Relaxed structures: Pnma PtSi(100) on Fm-3m BaF2(110)

5 cells of PtSi(100) on 4 of BaF2(110), with [001] along [001]; the film is strained by +3.8% and −3.4% in the plane and +0.3% along its normal. The learned potential PET-MAD placed the film on the substrate, for up to three pairs of terminations. DFT then relaxed up to 6 Å on each side of the interface, with the rest of the substrate held and the rest of the film rigid, and the same atoms of each slab alone.

The interface (36 Ba, 72 F, 50 Pt and 50 Si atoms), relaxed in r2SCAN+rVV10:
208
Lattice="0 6.1552 0 -17.4096 0 0 0 0 46.08" pbc="T T F"
F -15.233 1.424 6.727
F -10.881 1.424 6.727
F -6.528 1.424 6.727
F -2.176 1.424 6.727
F -15.232 4.73 6.717
F -10.88 4.73 6.717
F -6.527 4.73 6.717
F -2.175 4.73 6.717
Ba -13.058 0 6.805
Ba -8.706 0 6.805
Ba -4.354 0 6.805
Ba -0.001 0 6.805
Ba -15.236 3.079 8.782
Ba -10.884 3.079 8.782
Ba -6.531 3.079 8.782
Ba -2.179 3.079 8.782
F -13.057 1.529 8.862
F -8.705 1.529 8.862
F -4.352 1.529 8.862
F 0 1.529 8.862
F -13.059 4.629 8.861
F -8.706 4.629 8.861
F -4.354 4.629 8.861
F -0.001 4.629 8.861
F -15.234 1.545 11.024
F -10.882 1.545 11.024
F -6.53 1.545 11.024
F -2.177 1.545 11.024
F -15.233 4.61 11.024
F -10.88 4.61 11.024
F -6.528 4.61 11.024
F -2.175 4.61 11.024
Ba -13.059 0.001 11.056
Ba -8.707 0.001 11.056
Ba -4.354 0.001 11.056
Ba -0.002 0.001 11.056
F -13.057 1.539 13.222
F -8.705 1.539 13.222
F -4.352 1.539 13.222
F 0 1.539 13.222
Ba -15.233 3.078 13.222
Ba -10.881 3.078 13.222
Ba -6.529 3.078 13.222
Ba -2.176 3.078 13.222
F -13.057 4.616 13.222
F -8.705 4.616 13.222
F -4.352 4.616 13.222
F 0 4.616 13.222
Ba -13.057 0 15.398
Ba -8.705 0 15.398
Ba -4.352 0 15.398
Ba 0 0 15.398
F -15.233 1.539 15.398
F -10.881 1.539 15.398
F -6.529 1.539 15.398
F -2.176 1.539 15.398
F -15.233 4.616 15.398
F -10.881 4.616 15.398
F -6.529 4.616 15.398
F -2.176 4.616 15.398
F -13.057 1.539 17.574
F -8.705 1.539 17.574
F -4.352 1.539 17.574
F 0 1.539 17.574
Ba -15.233 3.078 17.574
Ba -10.881 3.078 17.574
Ba -6.529 3.078 17.574
Ba -2.176 3.078 17.574
F -13.057 4.616 17.574
F -8.705 4.616 17.574
F -4.352 4.616 17.574
F 0 4.616 17.574
F -10.876 1.541 19.729
F -6.529 1.528 19.714
F -6.526 4.624 19.741
Ba -17.403 0.035 19.813
Ba -13.065 0.026 19.784
Ba -8.706 0.001 19.757
Ba -4.342 0.015 19.773
F -15.229 1.589 19.773
F -2.177 1.571 19.759
F -15.234 4.623 19.795
F -10.88 4.623 19.751
F -2.169 4.624 19.782
F -8.693 1.61 21.828
F -13.027 1.711 21.832
F -4.382 1.666 21.832
F 0 1.778 21.83
Ba -6.545 3.043 21.843
Ba -15.203 3.116 21.934
Ba -10.847 3.057 21.863
Ba -2.209 3.094 21.908
F -12.97 4.71 22.037
F -8.682 4.66 22.029
F -4.426 4.685 22.035
F -0.015 4.702 22.094
F -15.212 0.644 23.052
F -2.213 0.706 23.139
F -10.837 0.922 23.399
F -6.546 1.014 23.484
Ba -8.682 0.034 24.149
Ba -4.381 0.108 24.12
Ba -13.042 0.178 24.096
Ba 0 0.274 24.078
F -13.749 3.473 24.488
F -3.322 3.517 24.495
F -10.239 3.654 24.506
F -6.783 3.745 24.506
Si -17.218 3.388 26.012
Si -13.789 3.331 26.178
Si -3.254 3.342 26.179
Si -10.279 3.372 26.174
Si -6.766 3.396 26.163
Pt -15.524 1.95 26.999
Pt -1.518 1.968 27.013
Pt -12.019 2.035 27.085
Pt -8.512 2.051 27.059
Pt -5.032 2.052 27.081
Pt -13.832 5.495 27.279
Pt -10.268 5.545 27.272
Pt -3.211 5.511 27.271
Pt -17.213 5.582 27.264
Pt -6.776 5.562 27.272
Si -15.562 4.148 28.082
Si -1.476 4.17 28.082
Si -12.032 4.268 28.107
Si -8.517 4.273 28.12
Si -5.01 4.284 28.106
Si -13.777 1.205 28.837
Si -3.266 1.214 28.834
Si -17.225 1.199 28.885
Si -10.263 1.221 28.862
Si -6.773 1.227 28.871
Pt -12.012 2.616 29.932
Pt -8.52 2.625 29.93
Pt -5.025 2.623 29.93
Pt -15.479 2.615 29.953
Pt -1.563 2.62 29.951
Pt -17.225 5.008 30.072
Pt -13.742 5.039 30.069
Pt -10.271 5.043 30.069
Pt -6.77 5.044 30.07
Pt -3.295 5.043 30.066
Si -15.489 0.286 30.93
Si -12.01 0.299 30.927
Si -8.521 0.295 30.928
Si -5.028 0.302 30.925
Si -1.549 0.29 30.929
Si -17.223 3.325 31.744
Si -13.741 3.325 31.744
Si -10.259 3.325 31.744
Si -6.777 3.325 31.744
Si -3.296 3.325 31.744
Pt -15.483 1.923 32.725
Pt -12.001 1.923 32.725
Pt -8.519 1.923 32.725
Pt -5.037 1.923 32.725
Pt -1.555 1.923 32.725
Pt -17.222 5.667 32.791
Pt -13.741 5.667 32.791
Pt -10.259 5.667 32.791
Pt -6.777 5.667 32.791
Pt -3.295 5.667 32.791
Si -15.482 4.266 33.773
Si -12 4.266 33.773
Si -8.518 4.266 33.773
Si -5.036 4.266 33.773
Si -1.554 4.266 33.773
Si -17.226 1.141 34.605
Si -13.744 1.141 34.605
Si -10.262 1.141 34.605
Si -6.78 1.141 34.605
Si -3.299 1.141 34.605
Pt -15.487 2.567 35.489
Pt -12.005 2.567 35.489
Pt -8.523 2.567 35.489
Pt -5.041 2.567 35.489
Pt -1.559 2.567 35.489
Pt -17.229 4.976 35.583
Pt -13.747 4.976 35.583
Pt -10.265 4.976 35.583
Pt -6.784 4.976 35.583
Pt -3.302 4.976 35.583
Si -15.486 0.239 36.689
Si -12.004 0.239 36.689
Si -8.522 0.239 36.689
Si -5.041 0.239 36.689
Si -1.559 0.239 36.689
Si -17.227 3.355 37.439
Si -13.745 3.355 37.439
Si -10.263 3.355 37.439
Si -6.782 3.355 37.439
Si -3.3 3.355 37.439
Pt -15.488 2.031 38.315
Pt -12.006 2.031 38.315
Pt -8.524 2.031 38.315
Pt -5.043 2.031 38.315
Pt -1.561 2.031 38.315
Pt -17.229 5.631 38.431
Pt -13.747 5.631 38.431
Pt -10.265 5.631 38.431
Pt -6.784 5.631 38.431
Pt -3.302 5.631 38.431
Si -15.488 4.252 39.291
Si -12.006 4.252 39.291
Si -8.524 4.252 39.291
Si -5.043 4.252 39.291
Si -1.561 4.252 39.291

The strained slab of Pnma PtSi(100) alone (50 Pt and 50 Si atoms), relaxed in r2SCAN+rVV10:
100
Lattice="0 6.1552 0 -17.4096 0 0 0 0 26.88" pbc="T T F"
Si -13.724 3.449 6.898
Si -6.776 3.449 6.898
Si -17.215 3.458 6.9
Si -10.25 3.473 6.888
Si -3.286 3.46 6.899
Pt -15.472 2.068 7.777
Pt -11.973 2.074 7.776
Pt -8.527 2.074 7.776
Pt -5.028 2.068 7.776
Pt -1.546 2.071 7.776
Pt -17.214 5.646 7.931
Pt -13.732 5.64 7.932
Pt -6.768 5.64 7.932
Pt -3.287 5.646 7.931
Pt -10.251 5.654 7.927
Si -15.473 4.33 8.79
Si -11.987 4.332 8.79
Si -8.514 4.332 8.79
Si -5.027 4.329 8.79
Si -1.546 4.331 8.79
Si -17.215 1.315 9.527
Si -13.73 1.317 9.516
Si -10.251 1.317 9.533
Si -6.772 1.317 9.516
Si -3.288 1.315 9.528
Pt -15.473 2.743 10.645
Pt -11.996 2.743 10.646
Pt -8.509 2.743 10.646
Pt -5.032 2.743 10.646
Pt -1.547 2.744 10.646
Pt -17.217 5.132 10.746
Pt -13.735 5.13 10.745
Pt -10.253 5.132 10.746
Pt -6.771 5.13 10.745
Pt -3.289 5.132 10.746
Si -15.473 0.405 11.607
Si -11.995 0.404 11.609
Si -8.509 0.404 11.609
Si -5.031 0.404 11.607
Si -1.547 0.404 11.608
Si -17.214 3.419 12.441
Si -13.732 3.419 12.441
Si -10.25 3.419 12.441
Si -6.768 3.419 12.441
Si -3.287 3.419 12.441
Pt -15.474 2.017 13.422
Pt -11.992 2.017 13.422
Pt -8.51 2.017 13.422
Pt -5.028 2.017 13.422
Pt -1.546 2.017 13.422
Pt -17.213 5.761 13.489
Pt -13.732 5.761 13.489
Pt -10.25 5.761 13.489
Pt -6.768 5.761 13.489
Pt -3.286 5.761 13.489
Si -15.473 4.36 14.47
Si -11.991 4.36 14.47
Si -8.509 4.36 14.47
Si -5.027 4.36 14.47
Si -1.545 4.36 14.47
Si -17.217 1.235 15.302
Si -13.735 1.235 15.302
Si -10.253 1.235 15.302
Si -6.772 1.235 15.302
Si -3.29 1.235 15.302
Pt -15.478 2.661 16.186
Pt -11.996 2.661 16.186
Pt -8.514 2.661 16.186
Pt -5.032 2.661 16.186
Pt -1.55 2.661 16.186
Pt -17.22 5.07 16.28
Pt -13.738 5.07 16.28
Pt -10.256 5.07 16.28
Pt -6.774 5.07 16.28
Pt -3.292 5.07 16.28
Si -15.477 0.333 17.386
Si -11.995 0.333 17.386
Si -8.513 0.333 17.386
Si -5.032 0.333 17.386
Si -1.55 0.333 17.386
Si -17.218 3.449 18.136
Si -13.736 3.449 18.136
Si -10.254 3.449 18.136
Si -6.773 3.449 18.136
Si -3.291 3.449 18.136
Pt -15.479 2.126 19.012
Pt -11.997 2.126 19.012
Pt -8.515 2.126 19.012
Pt -5.034 2.126 19.012
Pt -1.552 2.126 19.012
Pt -17.22 5.726 19.128
Pt -13.738 5.726 19.128
Pt -10.257 5.726 19.128
Pt -6.775 5.726 19.128
Pt -3.293 5.726 19.128
Si -15.479 4.346 19.988
Si -11.997 4.346 19.988
Si -8.515 4.346 19.988
Si -5.034 4.346 19.988
Si -1.552 4.346 19.988
